Relaxed structures from a DFT study of these cases:
- Al vacancy in Re2Al (I4/mmm)
- Re vacancy in Re2Al (I4/mmm)
- Al on Re's site in Re2Al (I4/mmm)
- Re on Al's site in Re2Al (I4/mmm)
- interstitial Al in Re2Al (I4/mmm)
- interstitial Re in Re2Al (I4/mmm)

They can include metastable forms and reference structures, such as a clean host or a free molecule. Learned potentials proposed many of the starting structures, and made any amorphous part.

A periodic cell (Al33Re63), relaxed in r2SCAN:
96
Lattice="0 -11.9363 0 -11.9363 0 0 -5.9681 -5.9681 -9.5668" pbc="T T T"
Al -14.907 -17.899 -9.565
Al -11.947 -17.899 -9.565
Al -17.846 -17.849 -9.559
Al -9.008 -17.848 -9.56
Al -17.897 -14.909 -9.565
Al -14.912 -14.914 -9.557
Al -11.942 -14.914 -9.557
Al -8.958 -14.909 -9.565
Al -17.897 -11.95 -9.565
Al -14.912 -11.944 -9.556
Al -11.943 -11.944 -9.557
Al -8.958 -11.949 -9.565
Al -17.847 -9.01 -9.56
Al -14.907 -8.96 -9.565
Al -11.948 -8.96 -9.565
Al -9.008 -9.01 -9.56
Re -7.459 -7.461 -8.058
Re -7.459 -16.414 -7.973
Re -7.459 -10.444 -7.973
Re -16.413 -7.461 -7.973
Re -10.442 -7.461 -7.973
Re -16.402 -16.404 -7.937
Re -13.427 -16.409 -7.936
Re -10.452 -16.404 -7.937
Re -16.407 -13.429 -7.936
Re -13.427 -13.429 -7.936
Re -10.447 -13.429 -7.937
Re -7.459 -13.429 -7.945
Re -16.402 -10.454 -7.937
Re -10.452 -10.454 -7.937
Re -13.427 -10.449 -7.937
Re -13.427 -7.461 -7.945
Re -14.915 -14.917 -6.387
Re -11.939 -14.917 -6.387
Re -8.947 -14.926 -6.404
Re -5.971 -14.926 -6.403
Re -14.915 -11.941 -6.387
Re -11.939 -11.941 -6.387
Re -8.947 -11.933 -6.404
Re -5.971 -11.933 -6.404
Re -14.924 -8.949 -6.404
Re -11.931 -8.949 -6.404
Re -8.941 -8.942 -6.425
Re -5.978 -8.943 -6.425
Re -14.924 -5.973 -6.404
Re -11.931 -5.973 -6.404
Re -8.941 -5.98 -6.425
Re -5.978 -5.98 -6.425
Al -10.439 -13.429 -4.781
Al -7.459 -13.429 -4.78
Al -4.479 -13.429 -4.781
Al -13.427 -10.441 -4.781
Al -10.438 -10.439 -4.786
Al -7.459 -10.427 -4.798
Al -4.481 -10.439 -4.786
Al -13.427 -7.461 -4.78
Al -10.425 -7.461 -4.798
Al -7.459 -7.461 -4.795
Al -4.493 -7.461 -4.798
Al -13.427 -4.481 -4.781
Al -10.437 -4.483 -4.786
Al -7.459 -4.495 -4.798
Al -4.481 -4.483 -4.786
Al -13.427 -13.429 -4.728
Re -11.917 -11.919 -3.15
Re -8.941 -11.921 -3.167
Re -5.977 -11.921 -3.167
Re -3.001 -11.919 -3.15
Re -8.948 -8.95 -3.173
Re -5.97 -8.95 -3.173
Re -11.919 -8.943 -3.167
Re -2.999 -8.943 -3.167
Re -11.919 -5.979 -3.167
Re -8.948 -5.972 -3.173
Re -5.97 -5.972 -3.173
Re -2.999 -5.979 -3.167
Re -11.917 -3.003 -3.151
Re -8.941 -3.001 -3.167
Re -5.977 -3.001 -3.167
Re -3.001 -3.003 -3.151
Re -10.425 -10.427 -1.602
Re -7.459 -10.436 -1.61
Re -4.493 -10.427 -1.602
Re -1.491 -10.422 -1.65
Re -10.434 -7.461 -1.61
Re -7.459 -7.461 -1.615
Re -4.484 -7.461 -1.61
Re -1.491 -7.461 -1.626
Re -10.425 -4.495 -1.602
Re -7.459 -4.486 -1.611
Re -4.494 -4.495 -1.602
Re -1.491 -4.501 -1.65
Re -10.419 -1.493 -1.65
Re -7.459 -1.493 -1.626
Re -4.499 -1.493 -1.65
Al -1.491 -1.493 -1.639

A periodic cell (Al31Re65), relaxed in r2SCAN:
96
Lattice="0 -11.9363 0 -11.9363 0 0 -5.9681 -5.9681 -9.5668" pbc="T T T"
Al -14.914 -14.913 -9.554
Al -11.944 -14.913 -9.554
Al -14.914 -11.943 -9.554
Al -11.944 -11.943 -9.554
Re -16.415 -16.414 -7.953
Re -10.443 -16.414 -7.954
Re -7.461 -16.415 -7.956
Re -7.461 -13.428 -7.953
Re -16.415 -10.442 -7.953
Re -10.443 -10.442 -7.954
Re -7.461 -10.441 -7.956
Re -16.416 -7.46 -7.956
Re -13.429 -7.46 -7.953
Re -10.442 -7.46 -7.956
Re -7.461 -7.46 -7.961
Re -13.429 -16.41 -7.943
Re -16.412 -13.428 -7.943
Re -13.429 -13.428 -7.914
Re -10.446 -13.428 -7.943
Re -13.429 -10.445 -7.943
Re -14.937 -14.936 -6.377
Re -11.92 -14.936 -6.377
Re -8.949 -14.924 -6.407
Re -5.973 -14.924 -6.407
Re -14.937 -11.919 -6.377
Re -11.92 -11.919 -6.377
Re -8.949 -11.932 -6.407
Re -5.973 -11.932 -6.407
Re -14.925 -8.947 -6.406
Re -11.933 -8.948 -6.406
Re -8.948 -8.947 -6.406
Re -5.973 -8.947 -6.406
Re -14.925 -5.972 -6.406
Re -11.933 -5.971 -6.406
Re -8.948 -5.972 -6.406
Re -5.973 -5.972 -6.406
Re -13.429 -13.428 -4.785
Al -10.392 -13.428 -4.784
Al -7.461 -13.428 -4.784
Al -4.529 -13.428 -4.784
Al -13.429 -10.391 -4.784
Al -10.418 -10.417 -4.784
Al -7.461 -10.441 -4.784
Al -4.503 -10.417 -4.784
Al -13.429 -7.46 -4.784
Al -10.442 -7.46 -4.784
Al -7.461 -7.46 -4.785
Al -4.479 -7.46 -4.785
Al -13.429 -4.528 -4.784
Al -10.418 -4.502 -4.784
Al -7.461 -4.478 -4.785
Al -4.503 -4.502 -4.784
Re -11.92 -11.919 -3.192
Re -8.949 -11.932 -3.162
Re -5.973 -11.932 -3.162
Re -3.001 -11.919 -3.193
Re -11.933 -8.947 -3.162
Re -8.948 -8.947 -3.163
Re -5.973 -8.947 -3.163
Re -2.988 -8.947 -3.162
Re -11.933 -5.971 -3.162
Re -8.948 -5.972 -3.163
Re -5.973 -5.972 -3.163
Re -2.988 -5.972 -3.162
Re -11.92 -3 -3.192
Re -8.949 -2.987 -3.162
Re -5.973 -2.987 -3.162
Re -3.001 -3 -3.193
Re -1.493 -1.492 -1.656
Re -10.443 -10.442 -1.615
Re -7.461 -10.441 -1.612
Re -4.478 -10.442 -1.615
Re -1.492 -10.445 -1.625
Re -10.442 -7.459 -1.612
Re -7.461 -7.46 -1.608
Re -4.479 -7.46 -1.613
Re -1.492 -7.46 -1.615
Re -10.443 -4.477 -1.615
Re -7.461 -4.478 -1.613
Re -4.479 -4.477 -1.615
Re -1.493 -4.474 -1.625
Re -10.446 -1.492 -1.625
Re -7.461 -1.491 -1.615
Re -4.475 -1.491 -1.626
Al -11.944 -11.943 -0.015
Al -8.953 -11.936 -0.001
Al -5.968 -11.936 -0.001
Al -2.977 -11.943 -0.015
Al -2.985 -8.952 -0.001
Al 0 -8.952 -0.001
Al -2.985 -5.968 -0.001
Al 0 -5.967 -0.001
Al -11.944 -2.976 -0.015
Al -8.953 -2.984 -0.001
Al -5.969 -2.983 -0.001
Al -2.978 -2.976 -0.015

A periodic cell (Al32Re65), relaxed in r2SCAN:
97
Lattice="0 -11.9363 0 -11.9363 0 0 -5.9681 -5.9681 -9.5668" pbc="T T T"
Al -9.067 -17.831 -9.551
Al -11.936 -14.914 -9.566
Al -11.936 -11.943 -9.566
Al -9.067 -9.026 -9.551
Al -17.67 -17.626 -9.527
Al -14.892 -14.901 -9.548
Al -14.892 -11.956 -9.548
Al -17.67 -9.231 -9.527
Re -7.466 -16.402 -7.954
Re -10.439 -13.428 -7.955
Re -7.468 -13.428 -7.979
Re -7.466 -10.455 -7.954
Re -16.398 -7.46 -7.985
Re -13.41 -7.46 -7.971
Re -16.382 -16.381 -7.923
Re -13.41 -16.416 -7.943
Re -10.45 -16.408 -7.947
Re -16.418 -13.428 -7.945
Re -13.408 -13.428 -7.924
Re -16.382 -10.476 -7.923
Re -13.41 -10.441 -7.943
Re -10.45 -10.449 -7.947
Re -10.454 -7.46 -7.925
Re -7.511 -7.46 -7.739
Re -14.944 -14.959 -6.407
Re -11.884 -14.945 -6.381
Re -8.947 -14.912 -6.399
Re -6 -14.912 -6.412
Re -14.944 -11.898 -6.407
Re -11.884 -11.912 -6.381
Re -8.947 -11.945 -6.399
Re -6 -11.944 -6.412
Re -8.981 -8.988 -6.363
Re -5.963 -8.955 -6.399
Re -14.908 -8.927 -6.413
Re -11.932 -8.944 -6.391
Re -14.908 -5.994 -6.413
Re -11.932 -5.977 -6.391
Re -5.963 -5.965 -6.399
Re -8.981 -5.933 -6.363
Re -13.457 -13.428 -5.011
Al -4.588 -10.342 -4.862
Al -4.588 -4.579 -4.862
Al -10.399 -13.428 -4.758
Al -7.47 -13.428 -4.769
Al -4.573 -13.428 -4.817
Al -7.462 -10.455 -4.775
Al -13.363 -10.368 -4.797
Al -13.421 -7.46 -4.77
Al -10.456 -7.46 -4.769
Al -7.455 -7.46 -4.787
Al -4.47 -7.46 -4.782
Al -13.363 -4.553 -4.797
Al -7.462 -4.466 -4.775
Al -10.441 -10.45 -4.744
Al -10.441 -4.471 -4.744
Re -3.169 -11.686 -3.481
Re -3.169 -3.235 -3.481
Re -11.938 -11.957 -3.151
Re -5.973 -11.928 -3.174
Re -8.941 -8.941 -3.185
Re -5.982 -8.935 -3.152
Re -2.981 -8.935 -3.17
Re -8.941 -5.98 -3.185
Re -5.982 -5.986 -3.152
Re -2.981 -5.986 -3.17
Re -11.938 -2.963 -3.151
Re -5.973 -2.993 -3.174
Re -8.944 -11.941 -3.148
Re -11.93 -8.949 -3.143
Re -11.93 -5.971 -3.143
Re -8.944 -2.98 -3.148
Al -1.999 -13.429 -2.579
Re -4.416 -1.492 -1.668
Re -1.494 -10.472 -1.631
Re -10.396 -10.403 -1.636
Re -7.456 -10.433 -1.617
Re -4.484 -10.428 -1.621
Re -10.424 -7.46 -1.614
Re -7.47 -7.46 -1.609
Re -4.478 -7.46 -1.614
Re -1.494 -7.46 -1.618
Re -10.396 -4.518 -1.636
Re -7.456 -4.487 -1.617
Re -4.484 -4.493 -1.621
Re -1.494 -4.449 -1.631
Re -10.404 -1.492 -1.574
Re -7.441 -1.492 -1.617
Re -1.184 -1.492 -0.535
Al -8.91 -11.917 -0.002
Al -5.943 -11.944 -0.023
Al -2.987 -8.959 -0.014
Al -11.939 -8.936 -0.019
Al -11.939 -5.984 -0.019
Al -2.987 -5.962 -0.014
Al -8.91 -3.004 -0.002
Al -5.943 -2.977 -0.023
